Relaxed structures: Ca3Be on amorphous HfSiO4

The learned potential PET-MAD made the oxide and the electrode by melting and quenching. DFT then relaxed the atoms toward forces of 0.1 eV/Å.

A periodic stack of oxide and electrode (Be9Ca26Hf19O76Si19), relaxed in r2SCAN:
149
Lattice="10.5 0 0 0 10.5 0 0 0 25.3918" pbc="T T T"
Si 4.718 5.635 0.024
Si 9.555 6.787 0.029
Si 2.091 7.184 0.045
O 6.536 1.049 0.129
Hf 6.033 3.127 0.292
O 9.192 8.36 0.449
O 9.509 0.698 0.471
O 4.244 10.331 0.468
O 5.855 6.6 0.61
O 6.509 9.075 0.795
O 2.069 8.57 0.958
O 4.425 4.468 1.11
Si 5.733 10.479 1.064
Hf 2.445 0.251 1.177
O 9.236 6.125 1.519
O 2.303 6.202 1.585
O 0.554 3.832 1.728
Si 6.014 7.779 1.679
Hf 2.494 3.902 1.784
O 2.93 1.942 1.976
Si 9.651 0.861 2.056
O 6.334 3.255 2.307
O 0.699 0.523 2.508
O 4.648 8.138 2.472
Hf 9.421 4.346 2.608
O 5.75 0.288 2.655
O 9.115 2.254 2.682
O 7.188 7.526 2.736
Hf 8.991 8.181 2.664
O 8.758 10.172 2.754
Hf 2.579 7.643 2.889
O 2.868 9.766 3.122
O 0.584 7.982 3.486
O 5.405 5.555 3.642
Si 6.247 4.157 3.656
O 2.617 4.078 3.795
O 7.803 4.477 4.012
O 10.332 5.237 4.106
Hf 4.829 9.762 4.142
Ca 7.524 1.539 4.169
Hf 1.69 0.435 4.414
O 3.382 6.926 4.584
O 8.942 8.284 4.741
O 5.871 3.149 4.924
Si 4.967 6.559 4.899
Si 0.021 8.265 5.046
O 1.12 2.215 5.062
O 5.592 8.086 5.061
O 3.51 0.434 5.244
Si 2.144 3.487 5.197
O 6.081 0.248 5.338
O 0.676 9.667 5.506
Si 0.013 5.474 5.682
O 0.414 7.031 6.018
O 1.314 4.571 6.149
O 8.259 2.407 6.237
O 3.331 3.083 6.204
O 5.407 5.711 6.207
Hf 4.935 1.786 6.368
Hf 7.143 4.218 6.507
O 9.299 5.04 6.648
Ca 6.797 9.126 6.838
Be 7.438 1.937 7.548
Ca 10.105 2.856 7.492
Ca 3.691 4.885 7.563
Be 5.877 3.022 8.368
Be 5.891 0.869 8.626
Ca 9.527 6.101 8.8
Be 7.627 3.867 9.022
Ca 3.274 8.689 9.586
Be 7.45 1.965 9.734
Be 1.998 5.802 9.936
Ca 6.001 5.856 10.088
Be 9.184 3.402 10.265
Ca 4.053 2.183 10.433
Be 0.694 4.217 10.579
Ca 7.126 9.664 10.783
Ca 0.229 1.19 11.536
Ca 10.465 7.326 12.344
Ca 7.185 3.146 12.426
Ca 3.08 5.213 12.453
Ca 3.751 9.66 13.286
Ca 6.262 6.617 14.143
Ca 10.366 3.827 14.489
Ca 8.108 0.16 14.774
Ca 4.459 2.546 15.007
Be 7.379 3.992 15.544
Ca 2.386 7.095 15.702
Ca 1.294 0.636 16.5
Ca 9.069 6.749 16.555
Ca 4.929 9.524 17.257
Ca 5.424 4.98 17.741
Si 3.68 1.809 18.014
Ca 1.862 4.295 18.046
Ca 8.559 2.736 18.167
O 1.97 1.867 18.536
O 4.18 3.26 18.771
Si 3.329 7.05 18.797
O 4.625 0.651 18.88
O 3.678 8.635 19.151
O 4.643 6.252 19.647
O 1.952 6.514 19.683
O 6.983 2.746 19.894
O 9.739 2.148 20.203
O 1.331 4.116 20.351
Hf 1.329 2.045 20.565
Hf 5.027 2.52 20.649
Hf 4.194 9.976 20.649
O 3.256 1.398 20.741
Si 1.171 5.647 20.836
Ca 10.131 8.914 20.845
O 5.865 8.839 20.944
O 8.255 10.293 20.994
O 10.132 6.133 21.073
Si 5.048 5.924 21.199
Hf 8.074 1.838 21.286
O 0.872 0.273 21.427
O 5.85 0.803 21.374
O 6.625 5.782 21.436
O 4.404 4.419 21.458
O 2.316 8.613 21.529
Si 7.236 9.204 21.705
O 8.252 7.922 21.816
Hf 8.444 5.921 22.208
O 4.31 6.957 22.239
O 1.931 5.979 22.258
O 8.618 3.809 22.524
Si 2.761 7.366 22.5
O 1.927 2.615 22.701
O 3.797 10.343 22.781
Hf 1.76 10.079 23.036
Hf 3.892 3.548 23.261
O 7.012 9.734 23.28
Hf 5.426 0.909 23.41
O 8.55 1.424 23.402
O 10.293 9.495 23.452
Si 8.808 2.974 23.93
O 2.257 8.12 23.886
O 8.714 6.278 24.146
Si 1.371 2.575 24.241
O 5.405 4.712 24.269
O 10.358 3.035 24.37
Hf 8.759 10.027 24.462
O 1.648 0.969 24.727
O 4.493 2.226 24.662
O 3.434 6.388 24.84
O 2.346 3.602 24.996
O 0.616 6.602 25.072
O 7.94 3.492 25.187

A periodic stack of oxide and electrode (Be9Ca26Hf19O76Si19), relaxed in r2SCAN:
149
Lattice="10.5 0 0 0 10.5 0 0 0 25.6771" pbc="T T T"
O 1.978 3.329 0.222
Si 9.13 8.655 0.278
O 4.069 10.191 0.351
O 8.684 10.24 0.43
O 1.459 0.333 0.518
O 5.828 7.968 0.497
Hf 7.91 4.252 0.671
Hf 0.448 4.688 1.069
O 7.693 2.206 1.258
Si 7.943 0.616 1.539
O 3.02 7.946 1.484
Hf 1.9 1.866 1.557
O 8.913 7.939 1.708
O 6.384 0.183 1.936
Hf 5.029 9.012 1.939
O 9.11 5.159 2.05
O 0.24 2.804 2.119
Hf 5.633 2.353 2.164
O 3.651 2.501 2.344
O 6.263 4.278 2.256
O 0.911 6.44 2.448
Si 2.036 7.595 2.745
O 8.855 0.515 2.91
O 1.287 9.02 3.107
Hf 9.38 6.815 3.252
O 3.761 9.971 3.261
O 5.789 7.822 3.366
O 1.741 1.097 3.641
Hf 5.767 5.605 3.82
Si 2.292 10.069 3.919
O 5.554 2.091 4.114
O 1.497 3.714 4.058
O 3.922 4.834 4.056
O 2.803 7.179 4.11
Hf 10.469 2.348 4.205
O 7.68 6.368 4.162
O 8.98 8.608 4.292
Si 8.849 10.213 4.326
Hf 3.374 2.792 4.513
O 8.74 3.221 4.548
Hf 2.083 5.369 5.043
O 7.394 10.248 5.079
O 9.909 0.553 5.198
O 10.362 6.119 5.172
Hf 6.965 8.091 5.252
O 6.359 4.391 5.369
O 2.358 9.641 5.475
O 5.367 6.818 5.641
Si 7.743 3.638 5.755
Hf 5.737 0.872 5.874
O 3.828 1.444 5.896
Hf 3.71 8.14 5.919
O 5.35 9.348 6.144
Si 9.425 6.087 6.536
O 7.282 2.294 6.592
O 8.277 7.276 6.641
O 8.646 4.626 6.733
O 2.8 6.404 6.653
Ca 4.73 5.152 7.088
Ca 2.347 0.73 7.358
Ca 8.98 0.764 7.381
O 10.282 6.2 7.917
Ca 1.918 7.082 8.652
Ca 5.367 9.39 8.737
Ca 6.339 2.411 8.952
Ca 10.103 4.056 8.971
Ca 8.625 7.515 9.076
Be 7.898 10.416 9.983
Be 8.572 1.91 10.548
Ca 0.251 10.422 10.557
Ca 3.008 2.954 10.927
Ca 5.561 6.199 11.184
Be 7.906 3.893 11.337
Ca 3.437 9.466 11.846
Ca 0.957 6.38 12.406
Ca 6.42 1.396 12.572
Ca 10.234 2.744 12.896
Ca 8.335 8.937 13.013
Be 5.52 8.305 13.695
Be 3.544 1.477 13.754
Ca 4.608 4.262 14.271
Ca 8.002 5.403 14.255
Be 4.45 10.111 14.316
Ca 1.239 10.469 14.888
Be 5.219 1.365 15.116
Be 6.293 9.748 15.169
Ca 3.341 7.522 15.359
Be 6.27 7.488 15.498
Ca 8.108 1.754 16.124
Ca 1.404 3.989 16.171
Ca 8.536 8.335 17.114
Ca 4.59 10.463 17.63
Ca 5.198 5.332 17.807
O 10.065 6.971 18.186
O 0.92 4.696 18.448
O 8.738 4.543 18.574
Ca 1.51 8.153 18.744
O 7.807 9.703 18.809
Si 10.002 5.536 18.874
O 8.26 2.011 18.962
O 5.872 1.014 19.228
O 6.264 3.761 19.159
O 3.564 4.098 19.191
Si 7.444 0.653 19.45
Si 7.836 3.535 19.486
Si 2.098 4.608 19.627
Hf 4.785 2.61 20.141
O 2.221 6.19 20.107
O 10.018 5.65 20.475
O 1.441 3.656 20.749
Hf 7.616 8.555 20.735
O 7.772 0.249 20.999
O 6.154 7.222 20.96
O 8.045 3.711 21.089
O 2.159 8.552 21.052
Si 2.297 7.006 21.553
O 9.202 7.857 21.627
O 4.706 9.836 21.652
O 5.888 2.057 21.8
O 3.701 3.18 21.88
Si 9.879 6.411 21.891
O 1.728 1.37 22.121
Si 2.076 2.934 22.057
Hf 2.85 10.216 22.119
O 3.763 6.616 22.169
O 6.02 5.022 22.305
Si 5.41 6.591 22.252
Hf 6.267 0.103 22.444
O 0.949 6.577 22.397
Si 7.616 4.423 22.501
O 8.798 5.522 22.771
O 1.61 3.774 23.358
Hf 5.137 3.08 23.52
O 5.87 7.286 23.632
O 4.116 1.146 23.663
O 2.528 9.199 23.744
O 7.211 3.464 23.761
O 3.936 4.407 24.387
O 6.266 10.48 24.436
Si 2.353 4.387 24.67
O 8.136 7.994 24.852
Si 4.908 0.642 25.025
Si 6.699 7.243 25.039
O 1.629 5.655 25.362
O 9.633 4.156 25.457
O 6.978 5.712 25.473
O 0.177 8.497 25.531
O 5.245 2.141 25.632
Hf 2.048 9.097 25.604
